Relaxed structures from a DFT study of Cl on Se's site in free-standing monolayer WSSe (Janus 2H)

They can include metastable forms and reference structures, such as a clean host or a free molecule. Learned potentials proposed many of the starting structures, and made any amorphous part.

A slab (ClS36Se35W36, charge +2, net moment 1 μB), relaxed in r2SCAN+rVV10:
108
Lattice="19.4011 0 0 -9.7005 16.8018 0 0 0 19" pbc="T T F"
Se 3.226 1.869 7.886
Se 6.468 1.865 7.882
Se 9.699 1.865 7.881
Se 12.935 1.868 7.88
Se 16.178 1.867 7.883
Se -1.613 4.661 7.886
Se 1.615 4.659 7.885
Se 4.85 4.667 7.876
Se 8.084 4.669 7.877
Se 11.32 4.665 7.876
Se 14.549 4.667 7.877
Se -3.23 7.467 7.88
Se -0.002 7.455 7.889
Se 3.233 7.469 7.883
Se 6.469 7.467 7.877
Se 9.699 7.466 7.876
Se 12.935 7.47 7.878
Se -4.852 10.267 7.882
Se -1.615 10.267 7.888
Se 1.619 10.264 7.887
Se 4.848 10.267 7.882
Se 8.084 10.271 7.877
Se 11.32 10.267 7.878
Se -6.466 13.072 7.88
Se -3.233 13.069 7.888
Se -0.002 13.067 7.889
Se 3.236 13.073 7.886
Se 6.469 13.068 7.881
Se 9.7 13.066 7.878
Se -8.087 15.874 7.887
Se -4.862 15.873 7.889
Se -1.619 15.872 7.886
Se 1.622 15.867 7.886
Se 4.86 15.874 7.891
Se 8.09 15.876 7.884
Cl -0.001 1.866 8.006
W 3.218 0.014 9.591
W 6.457 0 9.585
W 12.938 0.011 9.584
W 16.184 0.009 9.59
W 1.621 2.803 9.599
W 4.85 2.801 9.578
W 8.083 2.809 9.58
W 11.314 2.8 9.579
W 14.559 2.799 9.577
W 17.778 2.805 9.598
W 0.004 5.58 9.59
W 3.234 5.6 9.578
W 6.462 5.598 9.577
W 9.708 5.597 9.576
W 12.933 5.607 9.576
W 16.164 5.596 9.578
W -4.844 8.395 9.58
W -1.618 8.399 9.585
W 1.612 8.392 9.585
W 4.858 8.396 9.58
W 8.085 8.408 9.577
W 11.311 8.397 9.577
W -6.469 11.209 9.58
W -3.242 11.196 9.585
W 0.008 11.195 9.587
W 3.236 11.208 9.584
W 6.465 11.198 9.58
W 9.706 11.197 9.577
W -4.852 14.001 9.585
W -1.618 14.011 9.587
W 1.613 13.999 9.586
W 4.862 13.999 9.585
W 8.087 14.009 9.579
W 11.312 14.001 9.579
W 0.007 16.8 9.584
W 9.702 16.793 9.599
S -0.001 1.867 11.12
S 3.232 1.884 11.123
S 6.467 1.871 11.109
S 9.699 1.87 11.109
S 12.938 1.875 11.11
S 16.172 1.881 11.123
S -1.628 4.659 11.121
S 1.63 4.657 11.123
S 4.851 4.667 11.11
S 8.085 4.672 11.106
S 11.32 4.668 11.107
S 14.547 4.667 11.107
S -3.234 7.461 11.111
S -0.002 7.456 11.113
S 3.237 7.464 11.11
S 6.472 7.465 11.107
S 9.698 7.466 11.105
S 12.933 7.469 11.106
S -4.856 10.264 11.109
S -1.618 10.266 11.113
S 1.622 10.262 11.113
S 4.852 10.265 11.109
S 8.086 10.269 11.108
S 11.318 10.265 11.107
S -6.472 13.07 11.112
S -3.235 13.067 11.113
S -0.002 13.067 11.114
S 3.239 13.072 11.113
S 6.476 13.066 11.11
S 9.699 13.065 11.108
S -8.096 15.862 11.122
S -4.86 15.872 11.114
S -1.619 15.876 11.113
S 1.623 15.871 11.113
S 4.858 15.873 11.111
S 8.098 15.865 11.124

A slab (ClS36Se35W36, charge +1), relaxed in r2SCAN+rVV10:
108
Lattice="19.4011 0 0 -9.7005 16.8018 0 0 0 19" pbc="T T F"
Se 3.227 1.868 7.888
Se 6.467 1.866 7.882
Se 9.7 1.866 7.88
Se 12.934 1.865 7.878
Se 16.176 1.867 7.884
Se -1.613 4.66 7.885
Se 1.616 4.659 7.887
Se 4.853 4.668 7.88
Se 8.085 4.667 7.879
Se 11.317 4.667 7.877
Se 14.549 4.668 7.876
Se -3.233 7.468 7.879
Se 0.001 7.456 7.888
Se 3.234 7.467 7.881
Se 6.469 7.467 7.879
Se 9.702 7.467 7.878
Se 12.934 7.468 7.878
Se -4.85 10.268 7.881
Se -1.616 10.266 7.883
Se 1.617 10.265 7.882
Se 4.851 10.266 7.88
Se 8.085 10.266 7.878
Se 11.319 10.267 7.879
Se -6.466 13.069 7.882
Se -3.236 13.07 7.884
Se 0 13.068 7.883
Se 3.236 13.068 7.881
Se 6.468 13.066 7.879
Se 9.703 13.065 7.878
Se -8.086 15.874 7.888
Se -4.86 15.874 7.89
Se -1.62 15.869 7.883
Se 1.618 15.868 7.881
Se 4.86 15.872 7.886
Se 8.091 15.873 7.885
Cl 0.002 1.867 8.008
W 3.218 0.009 9.592
W 6.464 0.003 9.584
W 9.701 0.001 9.58
W 12.938 0.002 9.579
W 16.184 0.008 9.587
W 1.624 2.804 9.6
W 4.849 2.802 9.58
W 8.083 2.802 9.579
W 11.319 2.801 9.577
W 14.553 2.8 9.574
W 17.779 2.803 9.598
W -3.233 5.598 9.576
W 0.001 5.582 9.59
W 3.234 5.598 9.579
W 6.469 5.601 9.578
W 9.702 5.6 9.577
W 12.934 5.601 9.576
W -4.851 8.399 9.578
W -1.618 8.396 9.581
W 1.619 8.396 9.582
W 4.853 8.398 9.579
W 8.086 8.4 9.578
W 11.318 8.4 9.577
W -6.469 11.201 9.579
W -3.234 11.201 9.58
W 0.001 11.199 9.581
W 3.236 11.2 9.58
W 6.47 11.2 9.578
W 9.701 11.199 9.578
W -8.085 14.002 9.579
W -4.855 14.003 9.584
W -1.618 14.003 9.582
W 1.619 14.002 9.58
W 4.856 14.001 9.58
W 8.087 14.001 9.577
W 9.701 16.794 9.599
S 0 1.866 11.12
S 3.233 1.882 11.124
S 6.467 1.871 11.112
S 9.702 1.869 11.108
S 12.937 1.869 11.107
S 16.168 1.88 11.12
S -1.629 4.659 11.121
S 1.629 4.659 11.123
S 4.854 4.669 11.11
S 8.086 4.669 11.109
S 11.319 4.668 11.108
S 14.549 4.667 11.106
S -3.236 7.463 11.109
S 0 7.46 11.111
S 3.237 7.464 11.11
S 6.47 7.467 11.109
S 9.702 7.467 11.108
S 12.934 7.466 11.108
S -4.851 10.266 11.109
S -1.617 10.265 11.111
S 1.619 10.265 11.11
S 4.853 10.266 11.109
S 8.086 10.266 11.109
S 11.317 10.266 11.109
S -6.471 13.067 11.111
S -3.236 13.068 11.112
S 0.001 13.068 11.11
S 3.237 13.068 11.11
S 6.472 13.066 11.109
S 9.701 13.064 11.109
S -8.097 15.861 11.123
S -4.856 15.872 11.114
S -1.617 15.87 11.112
S 1.62 15.87 11.109
S 4.858 15.871 11.109
S 8.097 15.86 11.12

A slab (ClS36Se35W36, net moment 1 μB), relaxed in r2SCAN+rVV10:
108
Lattice="19.4011 0 0 -9.7005 16.8018 0 0 0 19" pbc="T T F"
Cl 0 2.029 7.824
Se 3.227 1.855 7.87
Se 6.465 1.862 7.873
Se 9.701 1.865 7.873
Se 12.937 1.862 7.872
Se 16.175 1.855 7.87
Se -1.621 4.679 7.864
Se 1.623 4.679 7.864
Se 4.852 4.67 7.866
Se 8.084 4.668 7.872
Se 11.318 4.668 7.871
Se 14.55 4.67 7.866
Se -3.234 7.475 7.874
Se 0.001 7.468 7.876
Se 3.235 7.476 7.874
Se 6.468 7.472 7.877
Se 9.701 7.471 7.879
Se 12.933 7.472 7.877
Se -4.853 10.273 7.885
Se -1.617 10.271 7.882
Se 1.618 10.271 7.882
Se 4.854 10.273 7.885
Se 8.087 10.273 7.89
Se 11.315 10.273 7.89
Se -6.475 13.074 7.897
Se -3.239 13.071 7.887
Se 0.001 13.069 7.883
Se 3.24 13.071 7.888
Se 6.476 13.074 7.897
Se 9.701 13.075 7.914
Se -8.118 15.888 7.93
Se -4.867 15.868 7.895
Se -1.62 15.866 7.878
Se 1.621 15.866 7.878
Se 4.869 15.868 7.895
Se 8.119 15.888 7.93
W 3.222 0.008 9.598
W 6.466 0 9.577
W 9.701 0 9.573
W 12.936 0 9.577
W 16.181 0.009 9.598
W -1.606 2.805 9.552
W 1.607 2.805 9.552
W 4.843 2.804 9.563
W 8.082 2.801 9.569
W 11.32 2.801 9.569
W 14.559 2.804 9.562
W -3.233 5.603 9.566
W 0.001 5.591 9.566
W 3.234 5.603 9.566
W 6.466 5.601 9.57
W 9.701 5.6 9.572
W 12.936 5.601 9.569
W -4.849 8.4 9.577
W -1.616 8.399 9.575
W 1.617 8.399 9.576
W 4.85 8.4 9.578
W 8.084 8.4 9.58
W 11.318 8.399 9.58
W -6.466 11.2 9.589
W -3.232 11.201 9.582
W 0.001 11.201 9.58
W 3.233 11.201 9.583
W 6.467 11.2 9.589
W 9.701 11.197 9.596
W -8.075 13.998 9.612
W -4.852 14 9.591
W -1.617 14.003 9.58
W 1.618 14.003 9.58
W 4.853 14 9.592
W 8.076 13.998 9.613
W 9.702 16.733 9.714
S 0 1.87 11.091
S 3.218 1.895 11.099
S 6.46 1.873 11.098
S 9.701 1.87 11.099
S 12.942 1.873 11.097
S 16.184 1.896 11.099
S -1.621 4.652 11.094
S 1.622 4.651 11.094
S 4.848 4.666 11.096
S 8.083 4.666 11.1
S 11.319 4.666 11.099
S 14.554 4.667 11.096
S -3.232 7.463 11.103
S 0 7.457 11.101
S 3.233 7.463 11.104
S 6.466 7.462 11.106
S 9.701 7.462 11.107
S 12.936 7.462 11.105
S -4.846 10.262 11.112
S -1.615 10.264 11.109
S 1.616 10.264 11.109
S 4.847 10.262 11.113
S 8.081 10.259 11.119
S 11.321 10.259 11.118
S -6.456 13.056 11.13
S -3.229 13.067 11.114
S 0 13.069 11.109
S 3.23 13.068 11.115
S 6.457 13.056 11.13
S 9.701 13.056 11.134
S -4.847 15.876 11.114
S -1.615 15.873 11.106
S 1.616 15.873 11.106
S 4.848 15.876 11.115
S -8.048 15.841 11.176
S 8.049 15.842 11.176

A slab (ClS36Se35W36, net moment 1 μB), relaxed in r2SCAN+rVV10:
108
Lattice="19.4011 0 0 -9.7005 16.8018 0 0 0 19" pbc="T T F"
Cl 0.141 1.786 7.824
Se 3.246 1.866 7.863
Se 6.474 1.864 7.872
Se 9.706 1.867 7.883
Se 12.944 1.872 7.895
Se 16.202 1.888 7.929
Se -1.618 4.627 7.929
Se 1.603 4.666 7.869
Se 4.853 4.666 7.865
Se 8.088 4.666 7.875
Se 11.323 4.667 7.888
Se 14.556 4.664 7.912
Se -3.233 7.457 7.895
Se -0.009 7.452 7.893
Se 3.228 7.467 7.871
Se 6.467 7.467 7.87
Se 9.703 7.466 7.877
Se 12.937 7.463 7.887
Se -4.847 10.263 7.883
Se -1.618 10.261 7.885
Se 1.613 10.266 7.876
Se 4.849 10.269 7.871
Se 8.084 10.268 7.869
Se 11.321 10.265 7.875
Se -6.461 13.063 7.872
Se -3.231 13.066 7.879
Se 0.001 13.068 7.881
Se 3.233 13.072 7.876
Se 6.464 13.073 7.871
Se 9.702 13.066 7.864
Se -8.077 15.858 7.863
Se -4.85 15.868 7.874
Se -1.614 15.868 7.88
Se 1.622 15.872 7.885
Se 4.859 15.884 7.893
Se 8.078 15.881 7.869
W 0.01 0.006 9.552
W 3.225 0.005 9.565
W 6.466 0.001 9.574
W 9.7 0 9.58
W 12.934 0.003 9.59
W 16.181 0.007 9.597
W 1.616 2.789 9.552
W 4.852 2.799 9.564
W 8.083 2.8 9.575
W 11.316 2.801 9.587
W 14.543 2.795 9.611
W -3.233 5.61 9.611
W 0.001 5.585 9.597
W 3.233 5.592 9.561
W 6.467 5.6 9.568
W 9.699 5.601 9.578
W 12.93 5.603 9.594
W -4.852 8.402 9.587
W -1.62 8.4 9.59
W 1.616 8.399 9.575
W 4.85 8.398 9.567
W 8.083 8.402 9.569
W 11.316 8.402 9.578
W -6.468 11.202 9.575
W -3.233 11.202 9.58
W 0.001 11.2 9.578
W 3.233 11.201 9.571
W 6.469 11.203 9.567
W 9.701 11.202 9.567
W -8.082 14 9.564
W -4.852 14.002 9.573
W -1.617 14.002 9.578
W 1.618 14.002 9.578
W 4.851 14.003 9.575
W 8.091 14.007 9.561
W 17.724 2.835 9.714
S 0.003 1.865 11.09
S 3.223 1.878 11.093
S 6.462 1.868 11.102
S 9.694 1.866 11.11
S 12.917 1.864 11.128
S 1.634 4.639 11.098
S 4.849 4.665 11.095
S 8.078 4.668 11.103
S 11.308 4.669 11.116
S 14.54 4.673 11.132
S -3.239 7.484 11.128
S 0.008 7.467 11.113
S 3.235 7.458 11.096
S 6.465 7.467 11.098
S 9.695 7.471 11.104
S 12.928 7.475 11.116
S -4.853 10.274 11.11
S -1.615 10.272 11.112
S 1.621 10.267 11.104
S 4.853 10.266 11.097
S 8.084 10.27 11.098
S 11.314 10.272 11.103
S -6.47 13.072 11.102
S -3.236 13.071 11.107
S 0 13.068 11.107
S 3.237 13.065 11.104
S 6.476 13.071 11.096
S 9.701 13.07 11.095
S -8.099 15.872 11.093
S -4.859 15.873 11.1
S -1.621 15.869 11.107
S 1.614 15.865 11.112
S 4.855 15.862 11.113
S 8.116 15.867 11.098
S 16.125 1.85 11.176
S -1.623 4.712 11.176

A slab (ClS36Se35W36, charge +1), relaxed in HSE06:
108
Lattice="19.3317 0 0 -9.6658 16.7417 0 0 0 19" pbc="T T F"
Se 3.215 1.861 7.891
Se 6.444 1.859 7.885
Se 9.666 1.859 7.886
Se 12.888 1.858 7.887
Se 16.116 1.86 7.893
Se -1.608 4.645 7.893
Se 1.608 4.645 7.892
Se 8.056 4.65 7.881
Se 11.277 4.649 7.882
Se 4.834 4.652 7.882
Se 14.498 4.651 7.884
Se -3.221 7.441 7.886
Se 0 7.431 7.895
Se 3.221 7.442 7.885
Se 6.444 7.441 7.881
Se 9.666 7.44 7.88
Se 12.889 7.441 7.882
Se -4.832 10.231 7.885
Se -1.61 10.229 7.889
Se 1.61 10.229 7.89
Se 4.832 10.232 7.886
Se 8.054 10.231 7.881
Se 11.277 10.231 7.881
Se -6.443 13.022 7.885
Se -3.223 13.023 7.888
Se 0 13.021 7.891
Se 3.223 13.023 7.89
Se 6.443 13.021 7.886
Se 9.666 13.02 7.882
Se -8.059 15.817 7.891
Se -4.842 15.817 7.893
Se -1.613 15.812 7.889
Se 1.613 15.811 7.89
Se 4.842 15.816 7.896
Se 8.059 15.816 7.892
Cl 0 1.86 8.02
W 3.207 0.009 9.589
W 6.44 0.004 9.582
W 9.665 0.001 9.582
W 12.891 0.003 9.585
W 16.125 0.008 9.591
W 1.616 2.794 9.599
W 4.831 2.792 9.578
W 8.054 2.792 9.578
W 11.278 2.792 9.579
W 14.501 2.791 9.58
W 17.716 2.793 9.6
W -3.222 5.578 9.579
W 0 5.563 9.591
W 3.222 5.578 9.578
W 6.445 5.581 9.576
W 9.666 5.581 9.575
W 12.887 5.581 9.577
W -1.612 8.367 9.584
W 1.612 8.366 9.583
W 4.835 8.369 9.578
W 8.056 8.37 9.575
W 11.277 8.37 9.575
W 14.498 8.369 9.579
W -3.223 11.161 9.581
W 0 11.159 9.584
W 3.223 11.16 9.582
W 6.447 11.16 9.579
W 9.666 11.16 9.576
W 12.886 11.161 9.578
W -8.057 13.953 9.578
W -4.838 13.953 9.582
W -1.613 13.953 9.583
W 1.613 13.952 9.584
W 4.838 13.952 9.584
W 8.057 13.952 9.579
W 9.666 16.736 9.599
S 0.001 1.86 11.119
S 3.221 1.875 11.118
S 6.443 1.865 11.106
S 9.665 1.863 11.105
S 12.889 1.864 11.108
S 16.111 1.874 11.12
S -1.623 4.643 11.119
S 1.624 4.643 11.119
S 4.836 4.652 11.104
S 8.056 4.652 11.103
S 11.276 4.652 11.104
S 14.496 4.652 11.106
S -3.226 7.438 11.107
S 0 7.434 11.109
S 3.226 7.438 11.107
S 6.447 7.44 11.103
S 9.666 7.44 11.102
S 12.886 7.441 11.104
S -4.836 10.23 11.105
S -1.613 10.229 11.109
S 1.612 10.228 11.109
S 4.836 10.229 11.106
S 8.057 10.228 11.104
S 11.276 10.229 11.103
S -6.448 13.02 11.106
S -3.226 13.022 11.108
S -0.001 13.021 11.109
S 3.225 13.021 11.11
S 6.449 13.019 11.107
S 9.667 13.018 11.105
S -8.068 15.805 11.118
S -4.839 15.815 11.108
S -1.613 15.814 11.108
S 1.612 15.814 11.109
S 4.839 15.815 11.11
S 8.069 15.804 11.119

A slab (ClS36Se35W36, net moment 1 μB), relaxed in HSE06:
108
Lattice="19.3317 0 0 -9.6658 16.7417 0 0 0 19" pbc="T T F"
Cl 0 2.042 7.82
Se 3.218 1.847 7.876
Se 16.114 1.847 7.875
Se 6.443 1.856 7.878
Se 9.666 1.859 7.879
Se 12.889 1.856 7.878
Se -1.618 4.665 7.871
Se 1.619 4.665 7.871
Se 4.835 4.654 7.873
Se 8.055 4.652 7.878
Se 11.277 4.652 7.878
Se 14.497 4.654 7.872
Se -3.223 7.449 7.882
Se 0 7.442 7.882
Se 3.224 7.449 7.882
Se 6.445 7.446 7.885
Se 9.666 7.445 7.887
Se 12.887 7.446 7.885
Se -4.836 10.236 7.893
Se -1.612 10.234 7.889
Se 1.612 10.234 7.889
Se 4.836 10.236 7.892
Se 8.058 10.237 7.898
Se 11.274 10.237 7.898
Se -6.453 13.027 7.905
Se -3.228 13.023 7.894
Se 0 13.022 7.889
Se 3.228 13.023 7.894
Se 6.454 13.027 7.905
Se 9.666 13.029 7.925
Se -8.09 15.831 7.942
Se -4.848 15.81 7.9
Se -1.614 15.809 7.884
Se 1.614 15.809 7.884
Se 4.848 15.81 7.9
Se 8.091 15.831 7.942
W -1.6 2.793 9.549
W 1.6 2.793 9.55
W 3.216 0.01 9.599
W 6.443 0 9.578
W 9.666 0 9.574
W 12.889 0.001 9.578
W 16.116 0.01 9.599
W 4.826 2.794 9.564
W 8.053 2.792 9.571
W 11.279 2.792 9.571
W 14.506 2.794 9.564
W -3.222 5.583 9.568
W 0 5.572 9.567
W 3.223 5.583 9.568
W 6.443 5.581 9.572
W 9.666 5.58 9.574
W 12.889 5.581 9.572
W -4.832 8.37 9.58
W -1.61 8.369 9.578
W 1.611 8.369 9.578
W 4.832 8.37 9.58
W 8.054 8.37 9.583
W 11.278 8.37 9.583
W -6.442 11.159 9.593
W -3.221 11.161 9.585
W 0 11.161 9.582
W 3.221 11.161 9.585
W 6.443 11.16 9.593
W 9.666 11.157 9.6
W -8.045 13.947 9.618
W -4.834 13.949 9.594
W 4.835 13.949 9.594
W 8.045 13.947 9.618
W -1.611 13.952 9.582
W 1.612 13.952 9.582
W 9.666 16.667 9.726
S 0 1.865 11.091
S 3.206 1.89 11.095
S 6.438 1.867 11.095
S 9.666 1.863 11.097
S 12.895 1.867 11.095
S 16.126 1.89 11.095
S -1.615 4.632 11.089
S 1.615 4.632 11.089
S 4.831 4.649 11.095
S 8.054 4.649 11.098
S 11.279 4.649 11.098
S 14.501 4.649 11.095
S -3.22 7.436 11.103
S 0 7.43 11.1
S 3.22 7.436 11.103
S 6.442 7.435 11.105
S 9.666 7.435 11.106
S 12.89 7.435 11.105
S -4.828 10.225 11.112
S -1.609 10.227 11.108
S 1.609 10.227 11.108
S 4.828 10.225 11.112
S 8.051 10.222 11.119
S 11.281 10.222 11.119
S -6.43 13.008 11.131
S -3.217 13.021 11.113
S 0 13.022 11.108
S 3.217 13.021 11.113
S 6.431 13.008 11.13
S 9.666 13.01 11.135
S -4.827 15.819 11.113
S -1.609 15.816 11.104
S 1.61 15.816 11.104
S 4.827 15.819 11.113
S -8.009 15.784 11.18
S 8.01 15.784 11.18

A slab (ClS36Se35W36, charge -1), relaxed in r2SCAN+rVV10:
108
Lattice="19.4011 0 0 -9.7005 16.8018 0 0 0 19" pbc="T T F"
Cl 0.002 2.157 7.604
Se 3.202 1.845 8.033
Se 16.2 1.845 8.032
Se 6.455 1.859 8.038
Se 9.701 1.864 8.039
Se 12.948 1.859 8.037
Se -1.625 4.653 8.031
Se 1.626 4.653 8.033
Se 4.849 4.669 8.022
Se 8.084 4.665 8.034
Se 11.319 4.665 8.034
Se 14.553 4.669 8.022
Se -3.23 7.47 8.031
Se 0 7.464 8.025
Se 3.231 7.47 8.031
Se 6.467 7.471 8.039
Se 9.701 7.471 8.04
Se 12.935 7.472 8.039
Se -4.853 10.275 8.048
Se -1.617 10.269 8.046
Se 1.618 10.269 8.046
Se 4.854 10.274 8.048
Se 0 13.07 8.049
Se -1.623 15.867 8.047
Se 1.624 15.867 8.047
Se 8.087 10.277 8.052
Se 11.316 10.277 8.052
Se -6.482 13.088 8.064
Se -3.243 13.074 8.055
Se 3.244 13.074 8.054
Se 6.484 13.088 8.063
Se 9.701 13.085 8.078
Se -8.146 15.925 8.112
Se -4.881 15.873 8.065
Se 4.882 15.873 8.064
Se 8.149 15.925 8.112
W 6.457 -0.001 9.744
W 9.701 0.001 9.739
W 12.945 -0.001 9.743
W -1.471 2.693 9.677
W 1.471 2.692 9.676
W 4.841 2.819 9.723
W 8.079 2.797 9.732
W 11.324 2.797 9.732
W 14.562 2.818 9.722
W 0 5.59 9.709
W 3.252 5.602 9.727
W 6.464 5.597 9.73
W 9.701 5.599 9.732
W 12.939 5.597 9.73
W 16.151 5.602 9.727
W -4.843 8.4 9.737
W -1.612 8.392 9.734
W 1.613 8.392 9.734
W 4.844 8.4 9.736
W 8.084 8.401 9.74
W 11.319 8.401 9.74
W -3.234 11.201 9.746
W 0.001 11.2 9.743
W 3.235 11.201 9.745
W -1.617 14.002 9.747
W 1.618 14.002 9.746
W 3.21 0 9.774
W 16.193 0 9.773
W -6.466 11.205 9.751
W 6.467 11.205 9.75
W 9.701 11.201 9.757
W -8.086 14.005 9.782
W -4.855 14.005 9.76
W 4.857 14.005 9.758
W 8.087 14.005 9.781
W 0 0.047 9.905
S 3.172 1.911 11.234
S 16.23 1.911 11.233
S -1.609 4.591 11.197
S 1.609 4.591 11.197
S 6.449 1.875 11.26
S 9.702 1.87 11.263
S 12.954 1.875 11.258
S 4.85 4.665 11.261
S 8.082 4.665 11.259
S 11.321 4.665 11.259
S 14.553 4.665 11.261
S 0 7.441 11.259
S -3.226 7.457 11.266
S 3.227 7.458 11.266
S 6.463 7.462 11.263
S 9.701 7.462 11.266
S 12.939 7.462 11.263
S -4.847 10.261 11.274
S -1.614 10.258 11.269
S 1.615 10.258 11.269
S 4.848 10.262 11.273
S 8.081 10.261 11.277
S 11.321 10.261 11.278
S -6.461 13.061 11.295
S -3.23 13.067 11.279
S 0.001 13.067 11.275
S 3.232 13.067 11.278
S 6.462 13.061 11.294
S 9.701 13.057 11.299
S -8.073 15.854 11.345
S -4.852 15.878 11.288
S -1.617 15.873 11.271
S 1.619 15.873 11.27
S 4.854 15.878 11.286
S 8.074 15.854 11.345
S 0 1.879 11.396

A slab (ClS36Se35W36, charge -1, net moment 2 μB), relaxed in r2SCAN+rVV10:
108
Lattice="19.4011 0 0 -9.7005 16.8018 0 0 0 19" pbc="T T F"
Cl 0.011 1.99 7.733
Se -1.615 4.682 7.944
Se 1.614 4.68 7.947
Se 3.201 1.873 7.98
Se 6.464 1.857 7.96
Se 9.702 1.864 7.967
Se 12.94 1.859 7.959
Se 16.206 1.878 7.984
Se 4.851 4.663 7.962
Se 8.084 4.665 7.965
Se 11.318 4.666 7.965
Se 14.55 4.664 7.963
Se -3.23 7.469 7.966
Se 0 7.463 7.967
Se 3.23 7.469 7.966
Se 6.468 7.47 7.971
Se 9.701 7.47 7.973
Se 12.933 7.47 7.971
Se -4.852 10.271 7.981
Se -1.617 10.27 7.977
Se 1.618 10.271 7.976
Se 4.853 10.271 7.981
Se 8.087 10.275 7.983
Se 11.316 10.275 7.984
Se -6.477 13.077 7.992
Se -3.24 13.073 7.983
Se 0.001 13.069 7.977
Se 3.242 13.074 7.982
Se 6.478 13.078 7.991
Se 9.701 13.077 8.005
Se -8.119 15.893 8.021
Se -4.875 15.875 7.99
Se -1.622 15.867 7.973
Se 1.624 15.867 7.973
Se 4.878 15.877 7.99
Se 8.123 15.894 8.022
W -1.501 2.791 9.646
W 1.505 2.782 9.638
W 3.211 0.007 9.692
W 6.463 0.003 9.671
W 9.701 -0.001 9.666
W 12.94 0.004 9.671
W 16.192 0.009 9.692
W 4.862 2.804 9.662
W 8.079 2.794 9.661
W 11.323 2.795 9.662
W 14.539 2.806 9.663
W -0.003 5.592 9.659
W 3.239 5.598 9.657
W 6.466 5.598 9.663
W 9.701 5.598 9.664
W 12.935 5.599 9.664
W 16.161 5.6 9.659
W -4.845 8.397 9.671
W -1.615 8.397 9.669
W 1.616 8.398 9.669
W 4.846 8.396 9.67
W 8.084 8.4 9.672
W 11.317 8.4 9.673
W -6.466 11.201 9.683
W -3.233 11.203 9.677
W 0.001 11.202 9.674
W 3.234 11.203 9.676
W 6.467 11.202 9.682
W 9.701 11.198 9.688
W -8.08 14 9.706
W -4.854 14.005 9.685
W -1.616 14.003 9.675
W 1.618 14.003 9.674
W 4.855 14.006 9.685
W 8.082 14 9.706
W 9.704 16.769 9.8
S 3.187 1.915 11.167
S 6.463 1.868 11.199
S 9.701 1.868 11.192
S 12.938 1.869 11.2
S 16.215 1.918 11.168
S -1.62 4.639 11.178
S 1.617 4.635 11.174
S 4.848 4.665 11.189
S 8.083 4.662 11.19
S 11.318 4.663 11.191
S 14.552 4.667 11.19
S -3.228 7.458 11.198
S 0.001 7.455 11.196
S 3.229 7.457 11.196
S 6.465 7.462 11.197
S 9.701 7.461 11.198
S 12.936 7.462 11.198
S -4.846 10.261 11.205
S -1.615 10.264 11.202
S 1.616 10.265 11.202
S 4.847 10.261 11.204
S 8.081 10.26 11.21
S 11.321 10.26 11.211
S -6.457 13.059 11.222
S -3.23 13.07 11.208
S 0.001 13.069 11.204
S 3.232 13.07 11.208
S 6.458 13.06 11.222
S 9.701 13.058 11.228
S -4.853 15.881 11.208
S -1.616 15.873 11.199
S 1.618 15.873 11.199
S 4.856 15.882 11.208
S 0.002 1.849 11.259
S -8.059 15.847 11.267
S 8.061 15.848 11.266

A slab (ClS36Se35W36, charge -1), relaxed in HSE06:
108
Lattice="19.3317 0 0 -9.6658 16.7417 0 0 0 19" pbc="T T F"
Cl 0.001 2.19 7.634
Se 3.194 1.828 8.04
Se 16.138 1.827 8.04
Se -1.622 4.649 8.039
Se 1.622 4.65 8.039
Se 8.054 4.647 8.047
Se 11.278 4.647 8.047
Se 4.83 4.652 8.033
Se 14.502 4.652 8.033
Se -3.221 7.447 8.046
Se 0 7.445 8.038
Se 3.221 7.447 8.046
Se 6.43 1.851 8.052
Se 9.666 1.855 8.052
Se 12.902 1.851 8.052
Se 6.444 7.446 8.054
Se 9.666 7.445 8.056
Se 12.888 7.446 8.054
Se -4.838 10.24 8.066
Se -1.612 10.236 8.063
Se 1.613 10.236 8.063
Se 4.838 10.24 8.066
Se 8.058 10.241 8.072
Se 11.274 10.241 8.072
Se -6.462 13.04 8.086
Se -3.233 13.027 8.074
Se 0 13.024 8.067
Se 3.233 13.027 8.074
Se 6.462 13.04 8.086
Se 9.666 13.037 8.104
Se -4.865 15.812 8.083
Se -1.619 15.809 8.063
Se 1.619 15.809 8.063
Se 4.865 15.812 8.083
Se -8.123 15.865 8.137
Se 8.123 15.864 8.137
W 9.666 0 9.75
W -1.485 2.702 9.672
W 1.486 2.703 9.672
W 4.816 2.806 9.728
W 8.049 2.787 9.74
W 11.283 2.787 9.74
W 14.516 2.806 9.728
W 0 5.575 9.714
W 3.237 5.583 9.734
W 6.439 5.576 9.738
W 9.666 5.577 9.741
W 12.893 5.576 9.738
W 16.095 5.583 9.734
W -4.828 8.37 9.748
W -1.607 8.364 9.744
W 1.607 8.364 9.744
W 4.828 8.37 9.748
W 8.054 8.369 9.752
W 11.278 8.369 9.752
W -6.444 11.163 9.767
W -3.222 11.161 9.76
W 0 11.161 9.756
W 3.223 11.161 9.76
W 6.444 11.163 9.767
W 9.666 11.158 9.775
W -8.056 13.953 9.802
W -4.838 13.953 9.776
W -1.612 13.952 9.76
W 1.612 13.952 9.76
W 4.838 13.953 9.776
W 8.056 13.953 9.802
W -6.467 16.738 9.788
W -3.232 16.74 9.755
W 3.233 16.74 9.755
W 6.468 16.737 9.788
W 0 0.022 9.935
S 3.158 1.905 11.238
S 16.174 1.905 11.238
S -1.601 4.581 11.202
S 1.602 4.581 11.203
S 6.422 1.87 11.262
S 9.666 1.865 11.268
S 12.91 1.87 11.262
S 4.829 4.646 11.263
S 8.052 4.647 11.264
S 11.281 4.647 11.264
S 14.503 4.646 11.263
S -3.215 7.431 11.271
S 0 7.416 11.264
S 3.215 7.431 11.271
S 6.44 7.432 11.27
S 9.666 7.432 11.273
S 12.892 7.432 11.27
S -4.829 10.223 11.284
S -1.608 10.221 11.278
S 1.609 10.221 11.278
S 4.829 10.223 11.284
S 8.051 10.219 11.29
S 11.281 10.22 11.29
S -6.436 13.011 11.309
S -3.218 13.019 11.29
S 0 13.021 11.284
S 3.218 13.019 11.291
S 6.436 13.011 11.309
S 9.666 13.007 11.315
S -4.833 15.821 11.297
S -1.612 15.818 11.279
S 1.612 15.818 11.279
S 4.833 15.821 11.298
S 0 1.884 11.366
S -8.032 15.792 11.364
S 8.033 15.792 11.365
